Relaxed point defects in Zn2SiO4 (Pbca)

Each is one defect in a periodic cell, named by the atoms that it adds and removes. Nearby atoms may have rearranged, and its site needn't be the most stable one. Unless it was free, the lattice is the bulk crystal's, which may come from another functional.

One Zn vacancy (O64Si16Zn31, charge -1, atomic moments summing to 0.9 μB), relaxed in r2SCAN:
111
Lattice="-6.1083 0 -9.6763 -6.1083 0 9.6763 -6.1083 10.9044 0" pbc="T T T"
Si -11.373 9.556 -8.504
Zn -9.535 7.183 -7.93
O -9.761 5.297 -7.474
O -11.182 8.24 -7.535
O -11.608 10.795 -7.454
O -7.094 2.736 -6.895
Zn -8.777 1.737 -6.61
Si -6.909 4.09 -5.969
Zn -10.073 4.761 -5.638
Zn -11.284 10.193 -5.634
O -13.129 9.819 -5.056
O -5.614 3.953 -4.991
O -8.222 4.377 -5.048
O -9.628 9.422 -5.022
O -12.688 6.927 -4.709
O -5.195 1.071 -4.621
O -8.694 1.483 -4.645
O -10.064 6.522 -4.624
Zn -7.041 0.689 -4.051
Zn -8.201 6.137 -4.008
Si -9.994 1.357 -3.667
Si -3.895 1.363 -3.687
Si -11.393 6.8 -3.726
Zn -11.884 3.681 -3.103
Zn -9.528 9.166 -3.061
Zn -5.726 3.764 -2.958
O -11.21 8.155 -2.801
O -10.184 2.716 -2.749
O -4.078 2.708 -2.749
O -11.672 5.574 -2.674
O -9.739 0.141 -2.604
O -3.655 0.144 -2.619
O -5.746 5.62 -2.613
O -6.715 0.119 -2.222
O -8.664 5.621 -2.191
O -7.141 2.69 -2.089
O -14.233 8.134 -2.101
O -8.177 8.184 -2.083
Zn -8.803 3.724 -1.762
Zn -12.562 9.138 -1.789
Zn -6.447 9.09 -1.731
Si -6.955 1.342 -1.159
Si -14.464 6.797 -1.139
Si -8.422 6.855 -1.133
Zn -10.108 0.691 -0.777
Zn -3.989 0.687 -0.788
Zn -11.313 6.089 -0.848
O -8.256 1.074 -0.217
O -2.144 1.082 -0.225
O -5.651 1.435 -0.188
O -11.756 1.493 -0.189
O -13.123 6.49 -0.247
O -9.775 7.012 -0.223
O -7.217 6.677 -0.092
O -15.699 7.019 -0.148
O -2.525 3.941 0.204
O -8.601 4.033 0.195
O -5.152 4.161 0.191
O -11.241 4.355 0.215
O -12.674 9.405 0.183
O -6.57 9.448 0.206
O -16.184 9.833 0.225
O -10.07 9.834 0.233
Zn -6.83 4.94 0.568
Zn -13.103 4.757 0.8
Zn -14.328 10.193 0.777
Zn -8.222 10.222 0.792
Si -3.856 4.064 1.143
Si -9.919 4.119 1.151
Si -11.377 9.552 1.165
Zn -9.495 7.208 1.729
Zn -11.822 1.773 1.781
Zn -5.732 1.772 1.765
O -4.026 2.72 2.103
O -10.128 2.751 2.056
O -11.18 8.213 2.108
O -9.75 5.341 2.227
O -11.626 10.776 2.223
O -6.672 5.288 2.535
O -12.774 5.305 2.633
O -14.686 10.744 2.606
O -8.561 10.761 2.625
O -7.112 2.705 2.771
O -14.253 8.177 2.756
O -8.147 8.193 2.755
Zn -8.787 1.724 3.045
Zn -6.475 7.163 2.977
Zn -12.56 7.2 3.056
Si -6.927 4.099 3.624
Si -14.437 9.529 3.675
Si -8.326 9.538 3.688
Zn -10.097 4.79 4.062
Zn -11.276 10.216 4.055
O -5.628 3.976 4.616
O -8.223 4.397 4.571
O -13.132 9.824 4.602
O -9.624 9.426 4.666
O -8.696 1.481 5.022
O -12.694 6.968 5.015
O -5.197 1.076 5.086
O -10.101 6.5 5.141
Zn -7.056 0.661 5.64
Zn -8.22 6.142 5.637
Si -11.424 6.81 6.056
Zn -9.515 9.148 6.643
O -11.209 8.211 6.881
O -6.705 0.105 7.471
O -8.597 5.58 7.461
O -7.143 2.689 7.572
Zn -8.826 3.714 7.922
Si -6.948 1.344 8.511

One interstitial Zn atom (O64Si16Zn33, charge +2), relaxed in r2SCAN:
113
Lattice="-6.1083 0 -9.6763 -6.1083 0 9.6763 -6.1083 10.9044 0" pbc="T T T"
Si -11.379 9.563 -8.54
Zn -9.531 7.173 -7.894
O -11.176 8.227 -7.592
O -11.604 10.793 -7.481
O -9.726 5.294 -7.412
O -7.05 2.777 -6.973
Zn -8.629 1.703 -6.7
Si -6.871 4.119 -6.025
Zn -11.249 10.255 -5.658
Zn -10.038 4.758 -5.573
O -5.56 3.98 -5.07
O -8.163 4.396 -5.072
O -13.09 9.8 -5.112
O -9.644 9.429 -5.01
O -8.681 1.471 -4.72
O -5.168 1.104 -4.628
O -10.073 6.526 -4.593
O -12.671 6.949 -4.569
Zn -7.024 0.669 -4.127
Zn -8.201 6.191 -4.071
Si -9.986 1.354 -3.757
Si -3.882 1.379 -3.664
Si -11.354 6.793 -3.621
Zn -5.764 3.699 -3.125
Zn -11.875 3.697 -3.017
Zn -9.551 9.218 -3.038
O -10.177 2.706 -2.829
O -9.812 0.133 -2.693
O -4.092 2.729 -2.747
O -11.154 8.121 -2.667
O -3.666 0.178 -2.577
O -11.601 5.558 -2.581
O -5.536 5.574 -2.613
O -6.762 0.035 -2.305
O -7.172 2.655 -2.21
O -8.587 5.622 -2.232
O -8.148 8.208 -2.141
O -14.261 8.138 -2.024
Zn -8.79 3.735 -1.896
Zn -6.434 9.154 -1.79
Zn -12.564 9.096 -1.731
Si -7.009 1.275 -1.306
Si -8.356 6.88 -1.219
Si -14.464 6.774 -1.119
Zn -10.157 0.661 -0.862
Zn -11.289 6.174 -0.765
Zn -4.026 0.779 -0.739
Zn -5.208 6.001 -0.749
O -8.298 1.115 -0.31
O -5.762 1.519 -0.27
O -7.025 6.653 -0.287
O -2.147 1.101 -0.217
O -11.743 1.522 -0.199
O -13.146 6.499 -0.188
O -15.786 6.855 -0.166
O -9.613 6.964 -0.173
O -8.496 3.93 0.216
O -2.62 3.941 0.209
O -11.188 4.376 0.208
O -6.578 9.437 0.17
O -12.708 9.485 0.219
O -16.188 9.83 0.187
O -10.121 9.904 0.257
O -5.274 4.297 0.375
Zn -6.704 2.955 0.707
Zn -8.234 10.223 0.741
Zn -13.126 4.697 0.753
Zn -14.37 10.267 0.786
Si -9.898 4.069 1.127
Zn -7.536 5.507 1.114
Si -3.884 4.061 1.232
Si -11.419 9.65 1.199
Zn -11.791 1.76 1.755
Zn -9.584 7.319 1.788
O -10.094 2.755 2.077
O -9.53 5.335 2.141
O -11.224 8.28 2.144
O -4.023 2.708 2.175
O -11.655 10.787 2.341
O -12.707 5.311 2.56
O -8.571 10.725 2.589
O -14.669 10.778 2.638
O -7.074 2.812 2.72
O -6.597 5.424 2.724
O -14.275 8.19 2.753
O -8.124 8.156 2.761
Zn -5.423 1.668 3.028
Zn -12.619 7.18 3.014
Zn -8.811 1.734 3.123
Zn -6.358 7.35 3.219
Si -6.905 4.173 3.721
Si -14.457 9.531 3.685
Si -8.308 9.526 3.665
Zn -10.048 4.816 4.013
Zn -11.31 9.841 4.067
O -5.599 3.904 4.65
O -8.222 4.394 4.621
O -13.15 9.778 4.64
O -9.581 9.389 4.676
O -5.193 1.083 4.937
O -12.653 6.932 4.994
O -8.66 1.494 5.056
O -10.061 6.531 5.063
Zn -7.045 0.61 5.648
Zn -8.226 6.173 5.675
Si -11.373 6.797 6
Zn -9.487 9.143 6.659
O -11.188 8.163 6.898
O -6.672 0.148 7.466
O -8.575 5.57 7.474
O -7.148 2.717 7.595
Zn -8.825 3.7 7.902
Si -6.95 1.372 8.523

One interstitial Si atom (O64Si17Zn32, charge +4), loosely relaxed in r2SCAN:
113
Lattice="-6.1083 0 -9.6763 -6.1083 0 9.6763 -6.1083 10.9044 0" pbc="T T T"
Si -11.344 9.473 -8.511
Zn -9.424 7.291 -8.059
O -9.615 5.319 -7.552
O -11.198 8.099 -7.606
O -11.642 10.668 -7.434
O -7.202 2.549 -7.162
Si -6.985 3.982 -6.144
Zn -10.674 5.531 -6.028
Zn -11.265 10.198 -5.578
Zn -9.824 2.935 -5.455
O -8.345 4.213 -5.275
O -5.718 3.784 -5.153
O -13.182 9.966 -5.183
O -9.633 9.402 -4.989
O -12.705 7.002 -4.672
O -5.178 1.056 -4.608
O -8.829 1.484 -4.552
O -10.112 6.621 -4.602
Zn -7.064 0.793 -4.087
Zn -8.315 5.94 -4.134
Si -3.885 1.354 -3.665
Si -11.424 6.877 -3.647
Si -10.072 1.246 -3.508
Zn -5.789 3.672 -3.126
Zn -9.466 9.141 -3.037
Zn -11.813 3.735 -2.909
O -4.096 2.725 -2.785
O -5.505 5.537 -2.681
O -11.182 8.187 -2.698
O -3.59 0.15 -2.576
O -10.211 2.637 -2.619
O -11.64 5.622 -2.627
O -15.967 10.887 -2.531
O -6.708 0.158 -2.272
O -8.601 5.573 -2.24
O -14.234 8.153 -2.187
O -7.136 2.702 -2.107
O -8.108 8.196 -1.976
Zn -6.354 9.159 -1.888
Zn -12.61 9.2 -1.817
Zn -8.796 3.681 -1.707
Si -14.399 6.81 -1.251
Si -6.918 1.355 -1.185
Si -8.268 6.762 -1.169
Zn -5.126 6.073 -0.867
Zn -3.998 0.542 -0.775
Zn -11.185 6.26 -0.812
Zn -10.014 0.596 -0.698
O -13.083 6.575 -0.309
O -15.709 6.892 -0.272
O -8.175 1.069 -0.182
O -5.58 1.477 -0.227
O -6.95 6.478 -0.249
O -11.643 1.474 -0.106
O -9.513 6.977 -0.108
O -2.476 3.966 0.088
O -6.469 9.357 0.105
O -2.048 1.287 0.181
O -8.561 3.955 0.233
O -11.139 4.434 0.187
O -12.648 9.431 0.157
O -5.132 4.282 0.27
O -16.104 9.753 0.308
O -10.037 9.795 0.288
Zn -8.279 9.169 0.501
Zn -13.017 4.801 0.598
Zn -6.948 4.793 0.846
Zn -14.269 10.193 0.85
Si -3.746 4.126 1.058
Si -9.88 4.116 1.168
Si -11.395 9.503 1.179
Zn -5.916 1.639 1.659
Si -2.3 1.64 1.794
Zn -11.536 1.614 1.852
Zn -9.619 7.128 1.939
O -3.679 2.604 1.983
O -11.245 8.146 2.088
O -10.087 2.791 2.155
O -11.609 10.752 2.221
O -9.602 5.28 2.29
O -2.475 0.219 2.527
O -12.791 5.182 2.492
O -8.18 8.496 2.504
O -7.027 2.754 2.731
O -6.499 5.364 2.725
O -14.242 8.203 2.749
O -14.632 10.774 2.667
Zn -12.633 7.094 3.015
Zn -8.721 1.74 3.122
Zn -6.593 7.39 3.07
Si -8.366 9.816 3.548
Si -6.855 4.058 3.706
Si -14.433 9.531 3.723
Zn -10.098 4.6 4.064
Zn -11.379 10.258 4.09
O -9.645 9.548 4.503
O -5.441 3.9 4.591
O -8.146 4.331 4.631
O -13.157 9.793 4.711
O -10.123 6.445 4.936
O -12.766 6.756 4.955
O -8.674 1.493 5.063
O -5.272 1.1 5.19
Zn -8.267 6.156 5.552
Zn -7.115 0.638 5.781
Si -11.427 6.734 5.893
Zn -9.496 9.08 6.465
O -11.21 8.131 6.738
O -8.544 5.587 7.372
O -6.883 0.151 7.659
O -7.098 2.728 7.737
Zn -8.808 3.725 7.761
Si -6.881 1.41 8.684

O in place of one Zn atom (O65Si16Zn31, charge -2), loosely relaxed in r2SCAN:
112
Lattice="-6.1083 0 -9.6763 -6.1083 0 9.6763 -6.1083 10.9044 0" pbc="T T T"
Si -11.452 9.576 -8.508
Zn -9.563 7.16 -7.589
O -9.836 5.281 -7.487
O -11.219 8.251 -7.547
O -11.685 10.792 -7.433
O -7.108 2.727 -6.896
Zn -8.775 1.717 -6.6
Si -6.927 4.082 -5.972
Zn -10.098 4.682 -5.646
Zn -11.309 10.182 -5.63
O -8.253 4.351 -5.061
O -13.156 9.802 -5.061
O -5.636 3.95 -4.995
O -9.642 9.45 -5.014
O -12.679 6.911 -4.753
O -10.058 6.528 -4.717
O -5.221 1.062 -4.629
O -8.703 1.48 -4.635
Zn -7.057 0.671 -4.046
Zn -8.221 6.129 -4.036
Si -11.376 6.792 -3.785
Si -10.005 1.36 -3.661
Si -3.916 1.362 -3.705
Zn -11.927 3.674 -3.118
Zn -9.527 9.159 -3.058
Zn -5.753 3.785 -2.928
O -11.208 8.142 -2.851
O -4.102 2.694 -2.757
O -10.204 2.72 -2.744
O -11.58 5.547 -2.747
O -9.76 0.146 -2.6
O -3.664 0.14 -2.641
O -5.615 5.613 -2.544
O -6.739 0.071 -2.234
O -8.624 5.613 -2.206
O -14.222 8.093 -2.186
O -7.159 2.646 -2.093
O -8.183 8.181 -2.091
Zn -8.802 3.718 -1.766
Zn -12.574 9.086 -1.802
Zn -6.451 9.08 -1.719
Si -6.987 1.29 -1.164
Si -14.462 6.789 -1.163
Si -8.412 6.849 -1.133
Zn -11.288 6.009 -0.9
Zn -4.019 0.674 -0.819
Zn -10.145 0.769 -0.786
O -13.092 6.362 -0.353
O -9.799 6.995 -0.265
O -8.282 1.013 -0.224
O -2.191 1.09 -0.228
O -5.683 1.355 -0.198
O -11.811 1.532 -0.18
O -7.24 6.693 -0.068
O -2.575 3.948 0.2
O -8.629 3.999 0.184
O -5.223 4.017 0.24
O -11.259 4.31 0.216
O -12.701 9.37 0.175
O -6.656 9.44 0.221
O -10.113 9.819 0.214
O -16.333 9.939 0.184
O -15.035 7.681 0.312
Zn -6.835 4.943 0.531
Zn -14.451 10.018 0.699
Zn -13.126 4.738 0.786
Zn -8.291 10.224 0.788
Si -3.91 4.03 1.139
Si -9.934 4.088 1.147
Si -11.413 9.542 1.161
Zn -5.736 1.794 1.723
Zn -9.514 7.178 1.682
Zn -11.843 1.769 1.788
O -10.137 2.719 2.055
O -11.189 8.202 2.098
O -4.019 2.708 2.152
O -9.783 5.318 2.217
O -11.644 10.773 2.216
O -6.705 5.27 2.52
O -12.812 5.296 2.626
O -14.699 10.678 2.558
O -8.59 10.747 2.626
O -7.13 2.679 2.761
O -8.195 8.177 2.756
Zn -6.53 7.145 2.926
O -14.208 8.142 2.918
Zn -8.783 1.664 2.994
Zn -12.506 7.174 3.105
Si -6.961 4.081 3.602
Si -14.428 9.548 3.711
Si -8.357 9.523 3.688
Zn -10.119 4.797 4.07
Zn -11.294 10.242 4.057
O -5.666 3.951 4.601
O -8.25 4.386 4.551
O -13.144 9.893 4.64
O -9.651 9.439 4.668
O -8.723 1.476 4.994
O -12.687 6.911 5.04
O -5.21 1.098 5.093
O -10.104 6.518 5.122
Zn -8.225 6.16 5.607
Zn -7.07 0.714 5.673
Si -11.415 6.784 6.089
Zn -9.533 9.143 6.653
O -11.241 8.24 6.841
O -8.501 5.548 7.408
O -6.725 0.106 7.492
O -7.184 2.678 7.549
Zn -8.87 3.739 7.906
Si -6.99 1.352 8.516
O -9.928 6.858 9.123

O in place of one Zn atom (O65Si16Zn31, charge -1, atomic moments summing to 0.9 μB), loosely relaxed in r2SCAN:
112
Lattice="-6.1083 0 -9.6763 -6.1083 0 9.6763 -6.1083 10.9044 0" pbc="T T T"
Si -11.407 9.574 -8.462
O -9.821 5.275 -7.455
O -11.265 8.284 -7.432
O -11.623 10.825 -7.432
Zn -9.68 7.151 -7.175
O -7.136 2.757 -6.933
Zn -8.786 1.712 -6.622
Si -6.95 4.093 -5.982
Zn -10.112 4.58 -5.639
Zn -11.318 10.165 -5.621
O -8.269 4.357 -5.057
O -13.171 9.799 -5.065
O -5.664 3.939 -5.007
O -9.635 9.45 -5.001
O -10.088 6.532 -4.787
O -12.71 6.911 -4.781
O -8.707 1.48 -4.651
O -5.215 1.054 -4.626
Zn -7.057 0.682 -4.06
Zn -8.239 6.138 -4.048
Si -11.397 6.804 -3.827
Si -10.003 1.37 -3.665
Si -3.916 1.352 -3.695
Zn -11.929 3.678 -3.118
Zn -9.528 9.171 -3.048
Zn -5.759 3.763 -2.945
O -11.224 8.155 -2.896
O -10.202 2.737 -2.765
O -4.109 2.688 -2.756
O -11.602 5.571 -2.77
O -9.762 0.147 -2.605
O -3.667 0.138 -2.623
O -5.616 5.586 -2.548
O -6.756 0.079 -2.242
O -8.647 5.639 -2.22
O -14.235 8.102 -2.183
O -7.173 2.651 -2.105
O -8.183 8.198 -2.084
Zn -8.808 3.735 -1.787
Zn -12.547 9.116 -1.812
Zn -6.448 9.075 -1.716
Si -14.325 6.692 -1.38
Si -6.982 1.305 -1.176
Si -8.43 6.865 -1.136
Zn -11.276 5.996 -0.921
Zn -10.122 0.693 -0.771
Zn -3.998 0.672 -0.795
O -13.106 6.423 -0.366
O -15.721 6.729 -0.39
O -9.831 7.031 -0.297
O -8.271 1.033 -0.217
O -2.16 1.081 -0.214
O -5.674 1.373 -0.216
O -11.767 1.49 -0.176
O -7.276 6.7 -0.049
O -8.647 4.012 0.159
O -2.566 3.983 0.186
O -5.199 4.071 0.211
O -11.281 4.325 0.2
O -12.687 9.375 0.16
O -6.588 9.445 0.235
O -10.09 9.817 0.226
O -16.226 9.835 0.252
Zn -6.842 4.933 0.508
O -15.266 7.632 0.521
Zn -13.124 4.75 0.797
Zn -14.34 10.156 0.784
Zn -8.253 10.199 0.791
Si -9.944 4.105 1.127
Si -3.905 4.055 1.134
Si -11.4 9.536 1.154
Zn -9.531 7.193 1.648
Zn -5.734 1.785 1.709
Zn -11.846 1.791 1.787
O -4.024 2.722 2.132
O -10.147 2.754 2.061
O -11.199 8.201 2.094
O -9.802 5.342 2.188
O -11.656 10.772 2.198
O -6.705 5.252 2.496
O -12.827 5.324 2.633
O -14.674 10.727 2.612
O -8.585 10.751 2.616
O -7.126 2.665 2.731
O -8.226 8.186 2.736
Zn -6.605 7.121 2.885
O -14.21 8.173 2.925
Zn -8.802 1.712 3.033
Zn -12.498 7.2 3.13
Si -6.976 4.062 3.57
Si -8.367 9.527 3.677
Si -14.414 9.576 3.741
Zn -10.173 4.782 4.019
Zn -11.299 10.275 4.038
O -8.295 4.352 4.48
O -5.706 3.946 4.603
O -9.671 9.438 4.646
O -13.124 9.886 4.668
O -8.714 1.476 5.017
O -5.21 1.108 5.089
O -10.135 6.508 5.095
O -12.702 6.948 5.067
Zn -8.26 6.116 5.452
Zn -7.059 0.718 5.688
Si -11.423 6.765 6.097
Zn -9.553 9.158 6.6
O -11.197 8.18 6.919
O -8.476 5.473 7.284
O -6.706 0.093 7.497
O -7.156 2.668 7.571
Zn -8.865 3.664 7.913
Si -6.957 1.334 8.528

O in place of one Zn atom (O65Si16Zn31, charge +1, atomic moments summing to 0.9 μB), loosely relaxed in r2SCAN:
112
Lattice="-6.1083 0 -9.6763 -6.1083 0 9.6763 -6.1083 10.9044 0" pbc="T T T"
Si -11.397 9.504 -8.518
Zn -9.525 7.167 -7.848
O -11.184 8.192 -7.553
O -9.815 5.295 -7.502
O -11.625 10.751 -7.482
O -7.071 2.71 -6.844
Zn -8.757 1.708 -6.594
Si -6.952 4.088 -5.959
Zn -10.156 4.701 -5.673
Zn -11.257 10.232 -5.642
O -8.306 4.374 -5.105
O -13.099 9.826 -5.064
O -9.618 9.435 -5.025
O -5.707 4.056 -4.887
O -10.148 6.532 -4.71
O -5.178 1.111 -4.633
O -8.673 1.49 -4.627
O -12.733 6.94 -4.637
Zn -8.301 6.172 -4.199
Zn -7.019 0.69 -4.062
Si -9.99 1.367 -3.674
Si -3.875 1.395 -3.695
Si -11.4 6.814 -3.705
Zn -11.894 3.71 -3.06
Zn -9.51 9.215 -3.073
Zn -5.769 3.695 -2.947
O -10.205 2.722 -2.758
O -4.071 2.759 -2.776
O -11.154 8.153 -2.764
O -9.741 0.16 -2.596
O -3.642 0.182 -2.617
O -11.615 5.594 -2.632
O -5.752 5.772 -2.494
O -8.66 5.599 -2.353
O -6.698 0.159 -2.224
O -14.19 8.174 -2.11
O -8.104 8.178 -2.141
O -7.148 2.734 -2.003
Zn -8.852 3.719 -1.78
Zn -12.511 9.189 -1.797
Zn -6.415 9.21 -1.781
Si -8.388 6.811 -1.322
O -5.708 6.434 -1.153
Si -6.954 1.346 -1.125
Si -14.372 6.849 -1.137
Zn -10.112 0.706 -0.769
Zn -3.99 0.681 -0.774
Zn -11.212 6.107 -0.802
O -6.983 6.317 -0.461
O -13.048 6.491 -0.255
O -8.262 1.054 -0.201
O -2.143 1.075 -0.207
O -11.759 1.491 -0.171
O -9.516 6.893 -0.179
O -5.65 1.42 -0.149
O -15.556 7.186 -0.084
O -2.54 3.946 0.216
O -8.668 4.006 0.183
O -5.172 4.085 0.203
O -11.257 4.362 0.214
O -6.591 9.333 0.185
O -12.674 9.397 0.178
O -16.208 9.806 0.205
O -10.067 9.793 0.198
Zn -6.909 4.549 0.757
Zn -13.107 4.74 0.782
Zn -14.341 10.161 0.766
Zn -8.219 10.202 0.773
Si -3.875 4.022 1.147
Si -11.365 9.525 1.148
Si -9.966 4.094 1.173
Zn -11.848 1.739 1.798
Zn -5.704 1.719 1.829
Zn -9.48 7.17 1.821
O -10.162 2.737 2.088
O -11.169 8.156 2.053
O -4.02 2.721 2.167
O -11.593 10.729 2.232
O -9.776 5.306 2.256
O -12.787 5.279 2.626
O -6.73 5.303 2.566
O -14.67 10.731 2.593
O -8.542 10.745 2.608
O -7.133 2.747 2.721
O -8.104 8.18 2.748
O -14.241 8.161 2.79
Zn -8.786 1.707 3.027
Zn -12.555 7.17 2.994
Zn -6.437 7.16 3.071
Si -6.979 4.101 3.657
Si -14.417 9.535 3.682
Si -8.291 9.531 3.674
Zn -10.138 4.734 4.083
Zn -11.256 10.197 4.075
O -5.691 3.967 4.649
O -8.274 4.39 4.603
O -9.594 9.396 4.646
O -13.119 9.832 4.616
O -8.679 1.503 5.008
O -12.721 6.956 4.991
O -5.174 1.073 5.057
O -10.134 6.462 5.169
Zn -7.033 0.697 5.616
Zn -8.246 6.119 5.676
Si -11.436 6.964 5.969
Zn -9.439 9.206 6.615
O -11.2 8.331 6.788
O -6.703 0.171 7.459
O -8.637 5.629 7.516
O -7.154 2.74 7.616
Zn -8.836 3.742 7.934
Si -6.956 1.383 8.528

O in place of one Si atom (O65Si15Zn32, charge -4), loosely relaxed in r2SCAN:
112
Lattice="-6.1083 0 -9.6763 -6.1083 0 9.6763 -6.1083 10.9044 0" pbc="T T T"
Si -11.4 9.528 -8.488
Zn -9.608 7.135 -8.035
O -11.219 8.161 -7.589
O -9.734 5.277 -7.464
O -11.64 10.733 -7.406
O -7.11 2.688 -6.899
Zn -8.837 1.767 -6.518
Si -6.842 4.058 -6.015
Zn -11.208 10.217 -5.595
Zn -9.947 4.909 -5.549
O -5.532 3.85 -5.083
O -8.08 4.475 -5.044
O -9.659 9.31 -4.957
O -13.079 9.888 -5.001
O -7.692 7.736 -4.815
O -5.152 1.069 -4.59
O -8.605 1.572 -4.573
O -12.67 6.993 -4.623
O -10.087 6.517 -4.511
Zn -6.995 0.714 -3.968
Zn -7.655 6.071 -3.759
Si -3.845 1.337 -3.659
Si -9.945 1.438 -3.634
Si -11.39 6.788 -3.63
Zn -11.816 3.716 -3.103
Zn -5.721 3.692 -3.007
Zn -9.522 9.093 -3.017
O -6.064 5.487 -2.773
O -4.066 2.672 -2.709
O -10.109 2.793 -2.692
O -11.21 8.122 -2.659
O -3.65 0.109 -2.602
O -9.711 0.2 -2.587
O -11.722 5.589 -2.557
O -6.659 0.102 -2.157
O -8.77 5.719 -2.11
O -7.135 2.611 -2.039
O -14.253 8.157 -2.039
Zn -8.702 3.803 -1.789
O -8.247 8.286 -1.839
Zn -6.542 9.289 -1.785
Zn -12.586 9.128 -1.736
Zn -5.294 6.619 -1.444
Si -14.475 6.761 -1.193
Si -6.941 1.296 -1.065
Si -8.411 6.883 -0.998
Zn -3.984 0.716 -0.784
Zn -10.065 0.627 -0.73
Zn -11.211 6.12 -0.747
O -15.817 6.815 -0.282
O -2.131 1.104 -0.228
O -11.749 1.436 -0.189
O -13.176 6.434 -0.233
O -7.002 6.593 -0.234
O -8.222 0.962 -0.123
O -5.639 1.422 -0.093
O -9.654 6.917 0.05
O -8.567 3.907 0.18
O -2.577 3.921 0.162
O -5.17 4.246 0.203
O -11.206 4.267 0.163
O -12.641 9.391 0.227
O -6.591 9.493 0.225
O -10.047 9.868 0.216
O -16.183 9.79 0.286
Zn -13.077 4.577 0.664
Zn -6.911 4.854 0.687
Zn -8.235 10.224 0.848
Zn -14.327 10.065 0.969
Si -9.9 3.957 1.114
Si -3.892 4.056 1.139
Si -11.319 9.555 1.174
Zn -11.855 1.693 1.793
Zn -5.683 1.641 1.938
O -10.096 2.539 1.937
O -4.029 2.709 2.094
O -11.131 8.182 2.067
O -9.719 5.093 2.229
O -11.542 10.675 2.321
Zn -9.516 7.036 2.363
O -12.741 5.187 2.492
O -14.283 8.238 2.455
O -6.743 5.298 2.608
Zn -12.687 7.08 2.59
O -8.032 8.334 2.735
O -8.515 10.837 2.669
O -7.079 2.677 2.844
O -14.808 10.622 2.752
Zn -8.754 1.617 3.059
Zn -6.469 7.171 3.093
Si -6.904 4.082 3.704
Si -8.272 9.619 3.736
Si -14.398 9.301 3.803
Zn -11.371 9.258 4.106
Zn -10.072 4.839 4.155
O -9.732 6.712 4.364
O -12.354 7.49 4.484
O -13.099 10.017 4.512
O -5.547 4.052 4.619
O -8.164 4.312 4.697
O -9.563 9.494 4.718
O -5.11 1.308 5.089
O -8.662 1.505 5.06
Zn -6.892 0.777 5.468
Zn -8.306 6.269 5.509
Zn -9.643 9.131 6.693
O -8.623 5.613 7.339
O -11.204 8.307 7.298
O -6.758 0.244 7.378
O -7.087 2.809 7.666
Zn -8.812 3.757 7.851
Si -6.946 1.397 8.503

O in place of one Si atom (O65Si15Zn32, charge -6), loosely relaxed in r2SCAN:
112
Lattice="-6.1083 0 -9.6763 -6.1083 0 9.6763 -6.1083 10.9044 0" pbc="T T T"
Si -11.416 9.541 -8.482
Zn -9.647 7.167 -8.014
O -11.284 8.18 -7.555
O -11.618 10.753 -7.393
O -9.813 5.337 -7.326
O -7.093 2.72 -6.879
Zn -8.706 1.604 -6.484
Si -6.925 4.066 -5.938
Zn -11.249 10.01 -5.623
Zn -10.113 4.727 -5.459
O -13.179 9.657 -5.146
O -8.201 4.456 -5.017
O -9.573 9.228 -5.022
O -5.671 3.865 -4.934
O -5.259 0.875 -4.625
O -12.594 6.818 -4.577
O -8.664 1.587 -4.528
O -10.047 6.477 -4.501
Zn -7.183 0.431 -4.1
Zn -8.122 6.352 -4.132
Si -3.972 1.24 -3.696
Si -10.019 1.548 -3.594
Si -11.343 6.781 -3.585
Zn -9.483 9.083 -3.074
Zn -5.818 3.679 -2.974
Zn -12.073 3.821 -2.972
O -10.219 3.006 -2.835
O -3.657 0.022 -2.652
O -4.206 2.485 -2.692
O -11.176 8.173 -2.722
O -9.853 0.38 -2.533
O -11.492 5.613 -2.456
O -8.34 5.695 -2.282
O -6.793 0.097 -2.247
O -14.099 7.961 -2.108
O -7.279 2.644 -2.038
O -8.143 8.283 -1.98
Zn -8.816 3.841 -1.781
Zn -12.655 9.138 -1.828
Zn -6.444 9.398 -1.817
Zn -3.269 3.947 -1.658
O -5.08 4.759 -1.652
Zn -5.079 6.603 -1.568
Si -7.026 1.288 -1.148
Si -14.309 6.704 -1.128
Si -8.221 6.886 -1.14
Zn -3.965 0.697 -0.848
Zn -10.118 0.567 -0.704
Zn -11.222 6.157 -0.626
O -5.662 1.38 -0.264
O -6.866 6.642 -0.292
O -15.668 6.806 -0.239
O -8.247 0.987 -0.112
O -2.18 1.096 -0.132
O -11.781 1.51 -0.142
O -9.513 6.862 -0.137
O -13.073 6.455 -0.047
O -12.658 9.41 0.138
O -6.519 9.615 0.134
O -8.653 4.072 0.213
O -10.067 9.835 0.157
O -2.7 3.919 0.342
O -11.275 4.316 0.285
O -16.17 9.78 0.333
Zn -6.865 4.945 0.63
O -5.365 3.827 0.803
Zn -13.171 4.609 0.777
Zn -8.244 10.136 0.883
Zn -14.32 10.038 0.962
Si -11.36 9.586 1.098
Si -9.948 4.075 1.209
Si -3.907 4 1.434
Zn -5.738 1.951 1.665
Zn -11.815 1.713 1.831
Zn -9.419 7.162 1.98
O -11.171 8.213 2.009
O -10.101 2.668 2.053
O -7.981 8.514 2.115
O -11.631 10.868 2.089
O -9.845 5.276 2.308
O -14.286 8.309 2.315
O -3.939 2.718 2.467
O -12.763 5.247 2.635
O -6.847 5.348 2.598
O -8.667 10.707 2.72
Zn -12.685 7.177 2.756
O -14.668 10.636 2.768
O -7.141 2.721 2.856
Zn -8.745 1.598 3.044
Zn -6.699 7.224 3.145
Si -7.03 4.144 3.696
Si -8.458 9.259 3.657
Si -14.258 9.253 3.791
O -8.702 7.568 4.038
Zn -11.285 10.614 3.956
Zn -10.169 4.92 4.226
O -13.473 7.714 4.49
O -8.312 4.394 4.641
O -9.827 9.62 4.604
O -13.054 10.079 4.615
O -5.743 4.071 4.711
O -8.794 1.519 5.031
O -5.211 1.342 5.102
Zn -7.077 0.867 5.604
O -10.39 6.206 5.595
Zn -10.467 8.097 5.56
Zn -8.354 6.322 5.67
O -11.256 8.266 7.262
O -6.831 0.325 7.444
O -8.253 5.444 7.509
O -7.244 2.857 7.772
Si -7.018 1.471 8.592
